Relaxed surfaces of Ni20Al3B6 (Fm-3m)

Miller indices refer to the conventional cell with roughly a = 10.4 Å. A slab's termination, or an adsorbate's site, needn't be the most stable one. Unless it was free, the lattice is the bulk crystal's, which may come from another functional.

A (111) slab (6 Al, 12 B and 40 Ni atoms), relaxed in r2SCAN with the first 23 atoms held:
58
Lattice="7.3401 0 0 -3.67 6.3567 0 0 0 25.082" pbc="T T F"
Ni -1.725 3.242 10.691
Ni 1.725 3.242 10.691
Ni 0 6.229 10.691
Ni 1.242 0.717 10.956
Ni 6.098 0.717 10.956
Ni 3.67 4.923 10.956
B 0 2.322 11.341
B -1.659 5.196 11.341
B 1.659 5.196 11.341
Al 3.67 2.119 11.485
Ni 0 4.238 12.099
Al 0 0 12.983
Ni 2.483 0 12.983
Ni 4.857 0 12.983
Ni -1.242 2.15 12.983
Ni 1.242 2.15 12.983
Ni -2.428 4.206 12.983
Ni 2.428 4.206 12.983
Ni 3.67 2.119 13.867
Al 0 4.238 14.481
B 2.011 1.161 14.625
B 5.329 1.161 14.625
B 3.67 4.034 14.625
Al 3.67 2.119 6.863
Ni -1.203 2.118 7.085
Ni 1.203 2.118 7.085
Ni -2.437 4.256 7.085
Ni 2.437 4.256 7.085
Ni -1.234 6.339 7.085
Ni 1.234 6.339 7.085
Ni 0 4.238 7.816
Al 0 0 8.105
B -1.632 3.295 8.638
B 1.632 3.295 8.638
B 0 6.122 8.638
Ni 2.443 1.411 9.038
Ni 4.897 1.411 9.038
Ni 3.67 3.535 9.038
Ni 0 2.191 9.283
Ni -1.772 5.261 9.283
Ni 1.772 5.261 9.283
Ni 0 1.475 15.014
Ni -2.392 5.619 15.014
Ni 2.392 5.619 15.014
Ni 3.67 0.114 15.277
Ni 1.934 3.121 15.277
Ni 5.406 3.121 15.277
Ni 1.961 1.132 16.675
Ni 5.379 1.132 16.675
Ni 3.67 4.092 16.675
Ni 0 2.815 17.037
Ni -1.232 4.949 17.037
Ni 1.232 4.949 17.037
Al 0 0 17.11
B 3.67 0.226 17.306
B 2.031 3.065 17.306
B 5.309 3.065 17.306
Ni 3.67 2.119 18.014

A (111) slab (6 Al, 12 B and 40 Ni atoms), relaxed in r2SCAN:
58
Lattice="7.3401 0 0 -3.67 6.3567 0 0 0 24.5581" pbc="T T F"
Ni -1.737 3.235 7.087
Ni 1.737 3.235 7.087
Ni 0 6.243 7.087
Ni 1.254 0.724 7.269
Ni 6.086 0.724 7.269
Ni 3.67 4.909 7.269
B 0 2.316 7.584
B -1.664 5.199 7.584
B 1.664 5.199 7.584
Al 3.67 2.119 7.895
Ni 0 4.238 8.373
Al 0 0 9.27
Ni 2.479 0.002 9.281
Ni 4.861 0.002 9.281
Ni 1.242 2.146 9.281
Ni 6.099 2.146 9.281
Ni 2.432 4.208 9.281
Ni 4.908 4.208 9.281
Ni 3.67 2.119 10.229
Al 0 4.238 10.761
B 2.003 1.157 10.924
B 5.337 1.157 10.924
B 3.67 4.044 10.924
Ni 0 1.438 11.307
Ni -2.424 5.637 11.307
Ni 2.424 5.637 11.307
Ni 3.67 0.113 11.58
Ni 1.933 3.122 11.58
Ni 5.407 3.122 11.58
Ni 1.933 1.116 12.979
Ni 5.407 1.116 12.979
Ni 3.67 4.125 12.979
Ni 0 2.799 13.251
Ni -1.246 4.957 13.251
Ni 1.246 4.957 13.251
B 3.67 0.194 13.634
B 2.003 3.081 13.634
B 5.337 3.081 13.634
Al 0 0 13.797
Ni 3.67 2.119 14.329
Ni 2.432 0.029 15.277
Ni 4.908 0.029 15.277
Ni 1.242 2.092 15.277
Ni 6.099 2.092 15.277
Al 0 4.238 15.288
Ni 2.479 4.236 15.277
Ni 4.861 4.236 15.277
Ni 0 0 16.185
Al 3.67 2.119 16.663
B 0 1.922 16.974
B -2.006 5.396 16.974
B 2.006 5.396 16.974
Ni -1.254 3.514 17.29
Ni 1.254 3.514 17.29
Ni 0 5.686 17.29
Ni 1.737 1.003 17.471
Ni 5.603 1.003 17.471
Ni 3.67 4.351 17.471

A (110) slab (9 Al, 18 B and 60 Ni atoms), relaxed in r2SCAN with the first 29 atoms held:
87
Lattice="7.3401 0 0 0 10.3804 0 0 0 23.8032" pbc="T T F"
Ni 1.242 1.756 10.715
Ni 6.098 1.756 10.715
Ni 3.67 5.19 10.66
Ni 1.242 8.625 10.715
Ni 6.098 8.625 10.715
B 1.659 5.19 11.132
B 5.681 5.19 11.132
Ni 0 3.971 11.198
Ni 0 6.41 11.198
Ni 3.67 1.22 11.418
Ni 3.67 9.161 11.418
B 2.011 0 11.484
B 5.329 0 11.484
Ni 2.428 3.434 11.902
Ni 4.912 3.434 11.902
Ni 2.428 6.946 11.902
Ni 4.912 6.946 11.902
Ni 0 0 11.956
Ni 1.945 1.22 13.143
Ni 5.395 1.22 13.143
B 3.67 2.346 13.143
Al 0 2.595 13.143
Ni 1.187 5.19 13.143
Al 3.67 5.19 13.143
Ni 6.153 5.19 13.143
Al 0 7.785 13.143
B 3.67 8.034 13.143
Ni 1.945 9.161 13.143
Ni 5.395 9.161 13.143
Ni 0 0 7.116
Ni 2.482 3.475 7.233
Ni 4.858 3.475 7.233
Ni 2.482 6.906 7.233
Ni 4.858 6.906 7.233
B 2.027 0 7.518
B 5.313 0 7.518
Ni 3.67 1.218 7.531
Ni 3.67 9.162 7.531
Ni 0 3.94 7.739
Ni 0 6.44 7.739
B 1.611 5.19 7.794
B 5.729 5.19 7.794
Ni 1.267 1.742 8.194
Ni 6.073 1.742 8.194
Ni 1.267 8.638 8.194
Ni 6.073 8.638 8.194
Ni 3.67 5.19 8.271
B 0 2.844 9.443
B 0 7.537 9.443
Al 0 0 9.492
Ni 2.488 0 9.49
Ni 4.852 0 9.49
Al 3.67 2.597 9.475
Ni 1.715 3.971 9.487
Ni 5.625 3.971 9.487
Ni 1.715 6.409 9.487
Ni 5.625 6.409 9.487
Al 3.67 7.783 9.475
Ni 0 0 14.335
Ni 2.427 3.434 14.39
Ni 4.913 3.434 14.39
Ni 2.427 6.947 14.39
Ni 4.913 6.947 14.39
B 2.001 0 14.798
B 5.339 0 14.798
Ni 3.67 1.208 14.826
Ni 3.67 9.172 14.826
Ni 0 3.986 15.021
Ni 0 6.394 15.021
B 1.677 5.19 15.188
B 5.663 5.19 15.188
Ni 1.252 1.767 15.69
Ni 6.088 1.767 15.69
Ni 1.252 8.613 15.69
Ni 6.088 8.613 15.69
Ni 3.67 5.19 15.829
Al 3.67 2.705 16.577
Al 3.67 7.675 16.577
Ni 2.481 0 16.711
Ni 4.859 0 16.711
B 0 2.906 16.684
B 0 7.474 16.684
Al 0 0 16.787
Ni 1.631 3.977 16.791
Ni 5.709 3.977 16.791
Ni 1.631 6.403 16.791
Ni 5.709 6.403 16.791

A (331) slab (15 Al, 30 B and 100 Ni atoms), relaxed in r2SCAN:
145
Lattice="7.3401 0 0 3.67 15.9973 0 0 0 25.3276" pbc="T T F"
Ni 1.684 3.873 7.101
Ni 5.656 3.873 7.101
Ni 3.67 11.698 7.227
Ni 4.914 13.957 7.231
Ni 9.766 13.957 7.231
B 7.34 2.881 7.38
Ni 6.17 8.826 7.358
Ni 8.51 8.826 7.358
Al 3.67 2.589 7.53
B 5.284 10.574 7.534
B 9.396 10.574 7.534
Ni 3.67 9.307 7.691
Ni 7.34 10.861 7.81
Al 3.67 15.989 7.786
Ni 3.67 5.275 7.867
Ni 6.161 15.941 7.976
Ni 8.52 15.941 7.976
Ni 7.34 6.669 8.08
B 1.652 5.457 8.292
B 5.688 5.457 8.292
Al 7.34 13.576 8.377
Ni 1.261 1.948 8.563
Ni 6.079 1.948 8.563
Ni 2.421 7.28 8.615
Ni 4.919 7.28 8.615
B 3.67 13.185 8.561
Ni 7.34 4.326 8.73
Ni 5.453 12.142 8.802
Ni 9.227 12.142 8.802
Ni 5.378 9.771 9.404
Ni 9.302 9.771 9.404
Ni 2.414 3.875 9.499
Ni 4.926 3.875 9.499
Ni 3.67 1.594 9.585
B 3.67 8.649 9.596
Ni 4.899 14.578 9.55
Ni 9.781 14.578 9.55
Al 7.34 8.413 9.681
B 2.007 0.449 9.858
B 5.333 0.449 9.858
Ni 7.34 15.223 10.106
Ni 7.34 11.188 10.212
Ni 7.34 0.609 10.278
Al 3.67 5.879 10.274
Ni 6.146 5.906 10.281
Ni 8.534 5.906 10.281
Ni 3.67 12.507 10.479
B 5.334 11.329 10.711
B 9.347 11.329 10.711
B 3.67 3.127 10.943
Al 7.34 3.377 10.915
Ni 2.429 7.882 11.069
Ni 4.911 7.882 11.069
Ni 3.67 10.137 11.073
Ni 6.1 13.201 11.051
Ni 8.58 13.201 11.051
Ni 1.926 2.027 11.19
Ni 5.414 2.027 11.19
Ni 5.61 15.654 11.758
Ni 9.07 15.654 11.758
Ni 2.429 4.472 11.902
Ni 4.912 4.472 11.902
Ni 7.34 7.533 11.886
Ni 6.098 9.789 11.859
Ni 8.582 9.789 11.859
Al 3.67 14.302 12.044
B 7.34 14.54 12.023
B 1.663 6.362 12.241
B 5.677 6.362 12.241
Ni 7.34 5.171 12.466
Ni 7.34 1.102 12.621
Ni 3.67 6.475 12.707
Ni 4.855 11.787 12.664
Al 7.34 11.787 12.664
Ni 9.825 11.787 12.664
Ni 3.67 2.407 12.862
B 2.007 1.215 13.087
B 5.333 1.215 13.087
B 7.34 9.035 13.304
Al 3.67 9.273 13.283
Ni 3.67 0.045 13.442
Ni 1.241 3.106 13.425
Ni 6.099 3.106 13.425
Ni 6.098 13.786 13.469
Ni 8.582 13.786 13.469
Ni 5.61 7.921 13.57
Ni 9.07 7.921 13.57
Ni 1.744 5.551 14.138
Ni 5.597 5.551 14.138
Ni 6.1 10.374 14.276
Ni 8.58 10.374 14.276
Ni 3.67 13.438 14.255
Ni 4.911 15.693 14.259
Ni 9.769 15.693 14.259
Al 3.67 4.201 14.413
B 7.34 4.451 14.385
B 5.334 12.246 14.617
B 9.347 12.246 14.617
Ni 3.67 11.068 14.849
Ni 2.476 1.672 15.046
Ni 4.864 1.672 15.046
Ni 3.67 6.969 15.049
Al 7.34 1.698 15.053
Ni 7.34 12.387 15.115
Ni 7.34 8.352 15.222
B 1.663 7.129 15.47
B 5.677 7.129 15.47
Al 7.34 15.162 15.647
Ni 7.34 5.984 15.743
B 3.67 14.926 15.731
Ni 1.256 3.703 15.829
Ni 6.084 3.703 15.829
Ni 2.441 8.997 15.777
Ni 4.899 8.997 15.777
Ni 5.378 13.804 15.923
Ni 9.302 13.804 15.923
Ni 5.453 11.433 16.526
Ni 9.227 11.433 16.526
Ni 3.67 3.252 16.597
Ni 1.249 0.298 16.713
Ni 6.091 0.298 16.713
Ni 2.409 5.63 16.765
Ni 4.931 5.63 16.765
B 3.67 10.39 16.767
B 2.018 2.121 17.035
B 5.322 2.121 17.035
Al 7.34 9.999 16.95
Ni 3.67 0.909 17.247
Ni 6.161 7.634 17.352
Ni 8.52 7.634 17.352
Ni 7.34 2.302 17.461
Al 3.67 7.586 17.542
Ni 7.34 12.714 17.517
Ni 3.67 14.268 17.636
Al 7.34 4.988 17.797
B 5.284 13.001 17.794
B 9.396 13.001 17.794
B 3.67 4.697 17.947
Ni 6.17 14.749 17.969
Ni 8.51 14.749 17.969
Ni 2.426 9.618 18.097
Ni 4.914 9.618 18.097
Ni 3.67 11.877 18.101
Ni 1.986 3.704 18.227
Ni 5.354 3.704 18.227

A (100) slab (6 Al, 12 B and 40 Ni atoms), relaxed in r2SCAN with the first 20 atoms held:
58
Lattice="7.3401 0 0 0 7.3401 0 0 0 24.1112" pbc="T T F"
Ni 3.67 1.945 10.805
Ni 1.945 3.67 10.805
Ni 5.395 3.67 10.805
Ni 3.67 5.395 10.805
Ni 1.242 1.242 11.341
Ni 6.098 1.242 11.341
Ni 1.242 6.098 11.341
Ni 6.098 6.098 11.341
B 3.67 3.67 11.931
Al 3.67 0 12.18
Al 0 3.67 12.18
B 0 0 12.429
Ni 2.428 2.428 13.019
Ni 4.912 2.428 13.019
Ni 2.428 4.912 13.019
Ni 4.912 4.912 13.019
Ni 1.725 0 13.556
Ni 5.615 0 13.556
Ni 0 1.725 13.556
Ni 0 5.615 13.556
Al 3.67 0 7.297
Al 0 3.67 7.297
B 3.67 3.67 7.515
Ni 1.283 1.283 7.821
Ni 6.057 1.283 7.821
Ni 1.283 6.057 7.821
Ni 6.057 6.057 7.821
Ni 3.67 1.973 8.383
Ni 1.973 3.67 8.383
Ni 5.367 3.67 8.383
Ni 3.67 5.367 8.383
Al 0 0 9.481
Ni 2.49 0 9.594
Ni 4.85 0 9.594
B 1.993 1.993 9.576
B 5.347 1.993 9.576
Ni 0 2.49 9.594
Ni 0 4.85 9.594
B 1.993 5.347 9.576
B 5.347 5.347 9.576
Ni 3.67 1.171 14.755
B 1.656 1.656 14.81
B 5.684 1.656 14.81
Ni 1.171 3.67 14.755
Al 3.67 3.67 14.766
Ni 6.169 3.67 14.755
B 1.656 5.684 14.81
B 5.684 5.684 14.81
Ni 3.67 6.169 14.755
Ni 1.784 0 16.029
Ni 5.556 0 16.029
Ni 0 1.784 16.029
Ni 0 5.556 16.029
Ni 2.439 2.439 16.431
Ni 4.901 2.439 16.431
Ni 2.439 4.901 16.431
Ni 4.901 4.901 16.431
B 0 0 16.706
